Relaxed point defects in FeS2 (Pnnm)

Each is one defect in a periodic cell, named by the atoms that it adds and removes. Nearby atoms may have rearranged, and its site needn't be the most stable one. Unless it was free, the lattice is the bulk crystal's, which may come from another functional.

One Fe vacancy (Fe23S48, net moment 2 μB), relaxed in r2SCAN:
71
Lattice="8.8612 -5.4008 0 8.8612 5.4008 0 0 16.2023 10.1383" pbc="T T T"
S 9.739 -3.346 0
S 8.001 -2.063 0
S 3.545 -2.046 0
S 12.405 -2.04 0
Fe 4.429 -0.006 0
Fe 8.861 0 0
Fe 13.293 0.006 0
S 5.317 2.04 0
S 14.178 2.046 0
S 9.721 2.063 0
S 7.983 3.346 0
S 5.756 -0.656 1.689
S 10.187 -0.655 1.686
S 7.536 0.655 1.686
S 11.966 0.656 1.689
Fe 2.212 2.712 1.686
Fe 6.649 2.689 1.686
Fe 11.093 2.696 1.708
Fe 15.491 2.705 1.708
S 10.255 4.728 1.738
S 5.765 4.755 1.703
S 11.958 6.046 1.703
S 7.467 6.073 1.738
Fe 8.861 5.401 3.325
S 9.757 2.038 3.381
S 7.975 3.347 3.361
S 3.539 3.36 3.376
S 12.415 3.354 3.392
Fe 4.417 5.397 3.388
Fe 13.306 5.405 3.388
S 5.308 7.448 3.392
S 14.184 7.441 3.376
S 9.747 7.455 3.361
S 7.965 8.763 3.381
Fe 8.861 10.802 3.387
S 5.757 4.738 5.06
S 10.189 4.74 5.067
S 7.534 6.061 5.067
S 11.966 6.063 5.06
Fe 2.209 8.1 5.075
Fe 6.653 8.102 5.075
Fe 11.07 8.1 5.064
Fe 15.514 8.102 5.064
S 5.757 10.139 5.079
S 10.189 10.141 5.072
S 7.534 11.462 5.072
S 11.966 11.464 5.079
S 12.415 8.754 6.746
S 5.308 12.849 6.746
Fe 8.861 5.401 6.751
S 9.757 7.439 6.757
S 7.975 8.748 6.778
S 3.539 8.761 6.762
Fe 4.417 10.798 6.751
Fe 8.861 10.802 6.814
Fe 13.306 10.806 6.751
S 14.184 12.842 6.762
S 9.747 12.855 6.778
S 7.965 14.164 6.757
S 10.255 10.129 8.401
S 5.765 10.156 8.436
S 11.958 11.447 8.436
S 7.467 11.474 8.401
Fe 2.232 13.498 8.43
Fe 6.63 13.506 8.43
S 5.756 15.547 8.449
S 11.966 16.858 8.449
Fe 11.074 13.514 8.452
Fe 15.51 13.49 8.452
S 10.187 15.547 8.452
S 7.536 16.857 8.452

Mn in place of one Fe atom (Fe19MnS40, charge +3, atomic moments summing to 3.9 μB), loosely relaxed in r2SCAN:
60
Lattice="4.4306 5.4008 -6.7589 4.4306 -5.4008 -6.7589 -8.8612 5.4008 -3.3794" pbc="T T T"
S 1.396 4.722 -15.155
S 0.878 2.045 -13.52
S 5.249 2.03 -13.524
S -0.872 3.354 -13.529
S 3.538 3.362 -13.518
Fe 0.002 5.405 -13.539
S 5.742 -0.67 -11.841
S 3.081 0.652 -11.825
S 7.471 0.666 -11.792
Fe -2.198 2.708 -11.838
Fe 2.211 2.702 -11.83
S -3.079 4.757 -11.845
S 1.339 4.75 -11.83
S -1.326 6.052 -11.834
Fe -2.205 8.096 -11.843
S 3.555 3.353 -10.152
Fe 0.004 0.004 -10.133
Fe 4.431 0.001 -10.144
S 0.882 2.048 -10.145
S 5.306 2.049 -10.148
S -3.5 2.119 -10.142
S -0.861 3.364 -10.144
Fe -4.421 5.402 -10.137
Fe 0.007 5.404 -10.134
S -3.538 7.44 -10.145
S -1.32 0.673 -8.454
Fe 2.211 2.694 -8.457
S -1.343 6.055 -8.452
Fe -2.213 8.101 -8.456
Fe 2.212 -2.693 -8.384
S 1.341 -0.642 -8.439
S 3.097 0.65 -8.45
Fe -2.202 2.708 -8.445
S 1.322 4.731 -8.449
S -3.077 4.756 -8.448
S 3.595 -2.011 -6.765
Fe -0.003 0.006 -6.768
S 0.866 2.045 -6.758
S -3.554 2.051 -6.765
S 3.528 3.278 -6.765
S -5.3 3.355 -6.78
S -0.879 3.359 -6.757
Fe -4.431 5.401 -6.773
Fe -0.007 5.402 -6.765
Fe 2.209 -2.694 -5.145
S 1.327 -0.645 -5.093
S -1.341 0.655 -5.072
S 3.084 0.651 -5.066
Fe -2.212 2.704 -5.069
Fe 2.205 2.696 -5.067
S -7.461 4.724 -5.139
S -3.094 4.75 -5.074
S -5.735 6.068 -5.068
Fe 0.003 0.001 -3.372
S 0.877 2.047 -3.37
S -3.557 2.051 -3.387
S -5.294 3.359 -3.381
S -0.878 3.359 -3.382
Mn -8.847 5.394 -3.384
S -1.388 0.664 -1.733

Mn in place of one Fe atom (Fe19MnS40, charge +1, atomic moments summing to 2 μB), loosely relaxed in r2SCAN:
60
Lattice="4.4306 5.4008 -6.7589 4.4306 -5.4008 -6.7589 -8.8612 5.4008 -3.3794" pbc="T T T"
S 1.388 4.731 -15.185
S 0.889 2.041 -13.52
S 5.305 2.052 -13.517
S -0.873 3.359 -13.529
S 3.556 3.352 -13.52
Fe 0.006 5.404 -13.54
S 5.744 -0.664 -11.837
S 3.094 0.656 -11.828
S 7.481 0.671 -11.799
Fe -2.204 2.706 -11.842
Fe 2.217 2.7 -11.83
S -3.094 4.746 -11.84
S 1.341 4.743 -11.835
S -1.329 6.058 -11.837
Fe -2.207 8.095 -11.835
Fe 0.001 5.404 -10.152
Fe 0.009 0.001 -10.145
Fe 4.43 0.002 -10.143
S 0.882 2.045 -10.146
S 5.309 2.047 -10.14
S -3.55 2.073 -10.141
S -0.878 3.365 -10.148
S 3.551 3.355 -10.142
S -3.529 7.427 -10.14
Fe 2.209 -2.69 -8.455
S 1.336 -0.65 -8.454
S -1.31 0.666 -8.453
Fe 2.203 2.699 -8.459
S -3.092 4.745 -8.454
S 1.314 4.737 -8.454
S -1.332 6.055 -8.454
Fe -2.206 8.095 -8.453
S 3.096 0.659 -8.45
Fe -2.2 2.705 -8.45
S 3.533 -2.024 -6.767
Fe 0.004 0.001 -6.757
Fe 4.433 0.001 -6.763
S -3.546 2.049 -6.766
S 0.883 2.04 -6.76
S 3.552 3.329 -6.765
S -5.304 3.358 -6.766
S -0.879 3.359 -6.762
Fe -4.426 5.403 -6.762
Fe -0.005 5.404 -6.763
Fe 2.213 -2.69 -5.07
S 1.334 -0.652 -5.071
S -1.335 0.659 -5.072
S 3.099 0.659 -5.067
Fe -2.211 2.702 -5.076
Fe 2.206 2.699 -5.064
S -7.478 4.734 -5.106
S -3.09 4.745 -5.078
S -5.742 6.07 -5.07
Fe -0.001 0 -3.368
S 0.877 2.045 -3.379
S -3.551 2.051 -3.388
S -5.299 3.352 -3.388
S -0.884 3.363 -3.387
S -1.384 0.673 -1.722
Mn 0 0 0.001

Mn in place of one Fe atom (Fe19MnS40, charge +2, atomic moments summing to 1 μB), loosely relaxed in r2SCAN:
60
Lattice="4.4306 5.4008 -6.7589 4.4306 -5.4008 -6.7589 -8.8612 5.4008 -3.3794" pbc="T T T"
S 1.389 4.715 -15.179
Fe -0.006 5.396 -13.561
S 0.88 2.04 -13.53
S 5.296 2.048 -13.527
S -0.883 3.348 -13.533
S 3.558 3.353 -13.521
S -3.085 4.744 -11.854
S 5.741 -0.668 -11.837
S 3.092 0.658 -11.836
S 7.477 0.679 -11.795
Fe -2.205 2.7 -11.838
Fe 2.204 2.7 -11.841
S 1.337 4.744 -11.843
S -1.327 6.051 -11.838
Fe -2.201 8.093 -11.838
S 3.551 3.348 -10.151
S -0.867 3.356 -10.155
Fe 0.001 5.4 -10.151
Mn -4.424 0 -10.13
Fe 0.007 0.002 -10.146
Fe 4.425 -0.008 -10.144
S 0.888 2.043 -10.141
S 5.302 2.043 -10.138
S -3.545 2.077 -10.142
Fe -4.424 5.399 -10.145
S -3.532 7.426 -10.147
Fe 2.217 -2.699 -8.455
S 1.342 -0.659 -8.46
S -1.311 0.664 -8.452
S 3.093 0.653 -8.455
Fe -2.2 2.704 -8.453
Fe 2.215 2.695 -8.459
S -3.091 4.738 -8.459
S 1.321 4.729 -8.467
S -1.337 6.046 -8.457
Fe -2.205 8.092 -8.458
S 3.539 -2.025 -6.767
Fe 0.006 0 -6.768
S -3.542 2.04 -6.773
S 0.874 2.043 -6.769
S -5.298 3.349 -6.779
S 3.551 3.323 -6.765
S -0.882 3.358 -6.766
Fe -4.431 5.4 -6.776
Fe 0.003 5.398 -6.772
Fe 2.205 -2.697 -5.08
S 1.332 -0.649 -5.076
S -1.337 0.656 -5.077
S 3.092 0.657 -5.068
Fe -2.215 2.701 -5.075
Fe 2.205 2.693 -5.075
S -7.469 4.722 -5.125
S -3.089 4.746 -5.084
S -5.744 6.063 -5.074
Fe -0.001 -0.005 -3.364
S -3.555 2.045 -3.392
S 0.88 2.043 -3.381
S -5.293 3.352 -3.391
S -0.878 3.352 -3.392
S -1.388 0.674 -1.731

Mn in place of one Fe atom (Fe37MnS76, charge -1), relaxed in r2SCAN:
114
Lattice="-4.4306 10.8016 -3.3794 4.4306 5.4008 -10.1383 -8.8612 0 -10.1383" pbc="T T T"
S -7.548 15.54 -21.976
S -5.32 8.766 -20.278
S -7.973 12.845 -20.28
S -9.754 14.163 -20.28
S -5.744 6.061 -18.597
Fe -6.652 8.104 -18.585
S -7.534 10.142 -18.589
S -5.756 11.463 -18.592
Fe -6.647 13.502 -18.587
Fe -4.43 5.4 -16.89
S -7.971 7.442 -16.899
S -3.541 7.439 -16.901
S -5.321 8.758 -16.902
Fe -8.857 10.802 -16.9
Fe -4.432 10.802 -16.899
S -7.972 12.842 -16.901
S -3.542 12.844 -16.897
S -5.322 14.159 -16.901
S -7.537 4.741 -15.204
S -3.106 4.741 -15.209
S -5.757 6.059 -15.21
S -1.325 6.059 -15.207
Fe -6.645 8.102 -15.206
Fe -2.216 8.099 -15.208
S -7.536 10.142 -15.208
S -3.105 10.139 -15.209
S -10.184 11.459 -15.215
S -5.756 11.46 -15.209
S -1.325 11.463 -15.205
Fe -6.647 13.501 -15.208
Fe -2.22 13.496 -15.206
S -5.321 3.356 -13.517
Fe -8.863 5.398 -13.516
Fe -4.432 5.399 -13.517
Fe -0.005 5.397 -13.518
S -7.973 7.443 -13.517
S -3.542 7.44 -13.519
S 0.89 7.438 -13.516
S -9.756 8.76 -13.517
S -5.32 8.759 -13.516
S -0.89 8.756 -13.518
Fe -8.858 10.801 -13.518
Fe -4.432 10.801 -13.518
Fe -0.002 10.795 -13.516
S -7.972 12.842 -13.517
S -3.54 12.844 -13.517
S -0.893 14.172 -13.519
Fe -6.644 2.704 -11.827
S -7.536 4.739 -11.826
S -3.106 4.74 -11.828
S 1.323 4.741 -11.835
S -10.187 6.062 -11.828
S -5.758 6.061 -11.828
S -1.326 6.056 -11.828
Fe -11.072 8.099 -11.825
Fe -6.646 8.104 -11.826
Fe -2.216 8.097 -11.83
Fe 2.209 8.102 -11.83
S -7.536 10.144 -11.827
S -3.104 10.14 -11.827
S 1.326 10.14 -11.828
S -10.184 11.46 -11.821
S -5.755 11.46 -11.827
S -1.326 11.462 -11.83
Fe -2.218 13.497 -11.829
S -7.968 2.029 -10.136
S -5.322 3.356 -10.138
S -0.889 3.358 -10.139
Fe -8.86 5.406 -10.139
Fe -4.43 5.399 -10.137
Fe -0.003 5.399 -10.137
S -7.972 7.444 -10.137
S -3.541 7.442 -10.139
S 0.893 7.44 -10.138
S -9.752 8.762 -10.14
S -5.319 8.76 -10.136
S -0.889 8.757 -10.139
Fe -8.857 10.804 -10.137
Fe -4.431 10.802 -10.138
Fe 0.001 10.802 -10.14
S -3.54 12.844 -10.139
S -7.537 4.739 -8.45
S -1.324 11.46 -8.452
Fe -6.643 2.705 -8.448
Fe -2.215 2.7 -8.447
S -3.106 4.741 -8.446
S 1.323 4.742 -8.439
S -5.757 6.062 -8.447
S -1.326 6.058 -8.448
Fe -6.647 8.103 -8.447
Fe -2.217 8.099 -8.449
S -7.536 10.143 -8.448
S -3.104 10.142 -8.446
S -5.756 11.46 -8.446
S -3.54 2.041 -6.754
S -5.32 3.357 -6.758
S -0.89 3.358 -6.755
Fe -4.43 5.399 -6.756
Fe -0.006 5.398 -6.755
S -3.541 7.443 -6.754
S -5.321 8.761 -6.755
S -0.891 8.758 -6.756
Fe -4.432 10.8 -6.766
Fe -2.214 2.699 -5.069
Fe 2.214 2.699 -5.068
S -3.105 4.738 -5.063
S -1.327 6.059 -5.066
Fe -2.211 8.097 -5.071
S -3.118 10.14 -5.058
S 0.891 2.037 -3.375
S -0.89 3.355 -3.374
S -3.542 7.435 -3.377
S -1.314 0.661 -1.68
Mn -0.001 -0.001 0

Mn in place of one Fe atom (Fe37MnS76, atomic moments summing to 1 μB), relaxed in r2SCAN:
114
Lattice="-4.4306 10.8016 -3.3794 4.4306 5.4008 -10.1383 -8.8612 0 -10.1383" pbc="T T T"
S -7.508 15.534 -21.964
S -5.319 8.766 -20.276
S -7.973 12.844 -20.278
S -9.752 14.158 -20.281
S -5.784 6.07 -18.583
Fe -6.656 8.11 -18.586
S -7.536 10.148 -18.59
S -5.757 11.464 -18.59
Fe -6.647 13.505 -18.59
Fe -4.431 5.402 -16.91
S -7.976 7.444 -16.896
S -3.541 7.447 -16.902
S -5.32 8.76 -16.9
Fe -8.856 10.804 -16.898
Fe -4.432 10.802 -16.899
S -7.971 12.847 -16.901
S -3.544 12.844 -16.899
S -5.323 14.159 -16.901
S -7.534 4.741 -15.209
S -3.106 4.744 -15.214
S -5.755 6.058 -15.214
S -1.328 6.061 -15.212
Fe -6.643 8.099 -15.209
Fe -2.215 8.102 -15.208
S -7.53 10.142 -15.208
S -3.105 10.142 -15.208
S -10.174 11.466 -15.212
S -5.757 11.46 -15.209
S -1.329 11.459 -15.208
Fe -6.647 13.502 -15.209
Fe -2.222 13.497 -15.208
S -5.318 3.359 -13.521
Fe -8.859 5.399 -13.517
Fe -4.431 5.402 -13.523
Fe -0.007 5.399 -13.52
S -7.969 7.441 -13.519
S -3.542 7.444 -13.52
S 0.883 7.445 -13.517
S -9.742 8.754 -13.517
S -5.318 8.758 -13.518
S -0.891 8.758 -13.518
Fe -8.855 10.802 -13.518
Fe -4.432 10.801 -13.518
Fe -0.001 10.798 -13.518
S -7.97 12.845 -13.518
S -3.546 12.842 -13.517
S -0.9 14.153 -13.519
Fe -6.64 2.704 -11.829
S -7.531 4.742 -11.827
S -3.105 4.743 -11.83
S 1.311 4.736 -11.832
S -10.184 6.057 -11.828
S -5.756 6.06 -11.829
S -1.331 6.059 -11.83
Fe -11.069 8.092 -11.828
Fe -6.644 8.102 -11.828
Fe -2.218 8.101 -11.828
Fe 2.207 8.11 -11.829
S -7.53 10.144 -11.826
S -3.106 10.142 -11.827
S 1.323 10.145 -11.828
S -5.756 11.46 -11.826
S -1.331 11.46 -11.83
Fe -2.221 13.498 -11.828
S -7.962 2.049 -10.139
S -5.315 3.36 -10.139
S -0.892 3.357 -10.138
Fe -8.86 5.404 -10.138
Fe -4.429 5.401 -10.139
Fe -0.007 5.401 -10.139
S -7.97 7.444 -10.138
S -3.544 7.444 -10.138
S 0.88 7.448 -10.139
S -9.744 8.758 -10.139
S -5.319 8.758 -10.136
S -0.893 8.761 -10.138
Fe -8.855 10.803 -10.137
Fe -4.431 10.801 -10.133
Fe -0.003 10.803 -10.139
S -3.544 12.843 -10.136
S -5.742 0.665 -8.445
Fe -6.64 2.705 -8.449
Fe -2.215 2.7 -8.447
S -7.533 4.743 -8.448
S -3.105 4.742 -8.447
S 1.312 4.736 -8.445
S -5.756 6.06 -8.448
S -1.331 6.06 -8.448
Fe -6.646 8.101 -8.448
Fe -2.219 8.102 -8.447
S -7.534 10.142 -8.444
S -3.107 10.144 -8.442
S -5.756 11.459 -8.442
S -1.328 11.461 -8.447
S -3.539 2.043 -6.756
S -5.317 3.358 -6.758
S -0.891 3.355 -6.755
Fe -4.429 5.4 -6.757
Fe -0.006 5.398 -6.758
S -3.542 7.442 -6.756
S -5.321 8.756 -6.754
S -0.885 8.758 -6.76
Fe -4.431 10.8 -6.746
Fe -2.215 2.698 -5.066
Fe 2.215 2.7 -5.069
S -3.105 4.738 -5.066
S -1.326 6.055 -5.067
Fe -2.206 8.092 -5.07
S -3.077 10.132 -5.074
S 0.89 2.044 -3.375
S -0.889 3.358 -3.378
S -3.543 7.436 -3.381
S -1.354 0.669 -1.693
Mn 0 0 -0.001

One interstitial H atom (Fe20HS40, charge +1), loosely relaxed in r2SCAN:
61
Lattice="4.4306 5.4008 -6.7589 4.4306 -5.4008 -6.7589 -8.8612 5.4008 -3.3794" pbc="T T T"
S 1.327 4.725 -15.217
S 0.875 2.038 -13.523
S 5.306 2.032 -13.521
S 3.544 3.344 -13.52
S -0.886 3.35 -13.532
Fe 0.006 5.393 -13.52
S 5.758 -0.666 -11.838
S 3.09 0.648 -11.83
S 7.526 0.645 -11.832
Fe -2.218 2.692 -11.844
Fe 2.204 2.688 -11.832
S -3.101 4.741 -11.844
S 1.332 4.729 -11.831
S -1.343 6.047 -11.83
Fe -2.225 8.092 -11.834
S -3.556 2 -10.219
S 3.546 3.345 -10.151
S -0.883 3.356 -10.158
Fe -0.009 -0.004 -10.146
Fe 4.425 -0.011 -10.148
S 0.875 2.034 -10.134
S 5.306 2.032 -10.146
Fe -0.007 5.39 -10.143
S -3.557 7.436 -10.144
Fe 2.204 -2.706 -8.456
S 1.323 -0.662 -8.461
S -1.346 0.629 -8.453
S 3.089 0.648 -8.458
H -3.72 2.583 -8.511
Fe -2.265 2.687 -8.453
Fe 2.212 2.692 -8.456
S 1.33 4.735 -8.457
S -3.098 4.768 -8.458
S -1.329 6.052 -8.453
Fe -2.217 8.088 -8.456
S 3.515 -2.034 -6.79
Fe -0.01 -0.009 -6.766
Fe 4.422 -0.014 -6.769
S 0.878 2.029 -6.772
S 3.544 3.348 -6.77
S -0.88 3.353 -6.756
Fe -4.435 5.391 -6.764
Fe -0.009 5.389 -6.766
Fe 4.434 5.393 -6.772
S -3.554 2.009 -6.695
S -5.339 3.365 -6.75
Fe 2.228 -2.707 -5.078
S 1.329 -0.664 -5.08
S -1.334 0.644 -5.067
S 3.088 0.647 -5.075
Fe -2.217 2.689 -5.068
Fe 2.21 2.693 -5.081
S -7.533 4.732 -5.086
S -3.1 4.738 -5.072
S -5.767 6.047 -5.079
Fe -0.006 -0.012 -3.388
S -3.556 2.034 -3.382
S 0.876 2.032 -3.395
S -5.318 3.349 -3.391
S -0.885 3.348 -3.383
S -1.345 0.646 -1.699

One interstitial H atom (Fe20HS40, charge -1), loosely relaxed in r2SCAN:
61
Lattice="4.4306 5.4008 -6.7589 4.4306 -5.4008 -6.7589 -8.8612 5.4008 -3.3794" pbc="T T T"
S 1.318 4.713 -15.192
S 0.894 2.03 -13.53
S 5.309 2.038 -13.517
S 3.546 3.349 -13.516
S -0.882 3.36 -13.54
Fe 0.005 5.392 -13.521
Fe -2.18 2.711 -11.888
S 5.762 -0.663 -11.827
S 3.102 0.653 -11.827
S 7.536 0.66 -11.841
Fe 2.213 2.692 -11.831
S -3.112 4.719 -11.828
S 1.328 4.735 -11.833
S -1.336 6.052 -11.832
Fe -2.219 8.095 -11.836
Fe 0.01 0 -10.145
Fe 4.423 -0.011 -10.137
H -2.29 0.992 -10.142
S -3.346 1.88 -10.141
S 0.891 2.034 -10.141
S 5.315 2.023 -10.136
S -0.873 3.359 -10.146
S 3.538 3.35 -10.141
Fe -0.002 5.392 -10.144
S -3.542 7.43 -10.141
Fe 2.182 -2.7 -8.462
S 1.322 -0.669 -8.454
Fe 2.21 2.691 -8.453
S -3.1 4.715 -8.474
S 1.33 4.739 -8.454
S -1.332 6.05 -8.451
S -1.283 0.651 -8.393
S 3.098 0.656 -8.445
Fe -2.177 2.709 -8.399
Fe -2.213 8.096 -8.45
S 3.478 -2.011 -6.763
Fe 4.416 0.017 -6.767
S -3.541 2.037 -6.756
S 0.89 2.033 -6.752
S -5.316 3.348 -6.774
S 3.533 3.343 -6.766
Fe 4.398 5.34 -6.76
Fe -4.419 5.381 -6.782
Fe 0 5.396 -6.756
Fe 0.006 -0.018 -6.744
S -0.879 3.361 -6.744
Fe 2.185 -2.702 -5.06
S 1.326 -0.67 -5.058
S -1.331 0.651 -5.063
S 3.104 0.654 -5.077
Fe -2.216 2.695 -5.064
Fe 2.214 2.69 -5.077
S -7.546 4.713 -5.097
S -3.097 4.73 -5.078
S -5.712 6.054 -5.135
Fe -0.005 -0.009 -3.379
S -3.547 2.031 -3.382
S 0.885 2.036 -3.386
S -5.322 3.358 -3.39
S -0.894 3.352 -3.375
S -1.331 0.66 -1.675

One interstitial H atom (Fe20HS40, atomic moments summing to 1 μB), loosely relaxed in r2SCAN:
61
Lattice="4.4306 5.4008 -6.7589 4.4306 -5.4008 -6.7589 -8.8612 5.4008 -3.3794" pbc="T T T"
S 1.323 4.731 -15.218
S 0.884 2.031 -13.521
S 5.309 2.042 -13.526
S -0.877 3.35 -13.539
S 3.543 3.355 -13.527
Fe -0.001 5.39 -13.508
Fe -2.215 2.691 -11.876
S 5.767 -0.662 -11.834
S 3.1 0.655 -11.829
S 7.536 0.65 -11.833
Fe 2.22 2.693 -11.836
S -3.099 4.736 -11.845
S 1.334 4.734 -11.83
S -1.342 6.049 -11.828
Fe -2.231 8.098 -11.83
S -3.567 2.009 -10.267
S 0.879 2.042 -10.153
S -0.862 3.36 -10.189
S 3.545 3.351 -10.151
Fe -0.001 5.399 -10.151
Fe -0.013 0 -10.147
Fe 4.43 -0.004 -10.144
S 5.311 2.036 -10.144
S -3.554 7.43 -10.143
Fe 2.198 -2.696 -8.456
S 1.317 -0.656 -8.464
S -1.361 0.652 -8.454
S 3.09 0.655 -8.457
H -3.778 2.433 -8.491
Fe -2.318 2.676 -8.454
Fe 2.212 2.697 -8.458
S -3.108 4.735 -8.457
S 1.325 4.738 -8.459
S -1.334 6.043 -8.45
Fe -2.221 8.088 -8.454
S 3.52 -2.042 -6.804
Fe -0.008 -0.001 -6.768
Fe 4.422 -0.012 -6.771
S 0.882 2.043 -6.755
S 3.543 3.345 -6.769
Fe -4.435 5.39 -6.76
Fe 0.007 5.403 -6.752
Fe 4.424 5.386 -6.788
S -5.336 3.357 -6.735
S -0.851 3.36 -6.724
S -3.559 2.013 -6.65
Fe 2.225 -2.708 -5.078
S 1.332 -0.665 -5.084
S 3.097 0.648 -5.075
S -1.331 0.653 -5.068
Fe 2.223 2.689 -5.083
S -7.539 4.73 -5.087
S -3.097 4.74 -5.068
S -5.766 6.051 -5.082
Fe -2.212 2.696 -5.038
Fe -0.002 -0.009 -3.394
S -3.557 2.039 -3.374
S 0.882 2.033 -3.401
S -5.324 3.355 -3.386
S -0.882 3.358 -3.379
S -1.347 0.649 -1.706
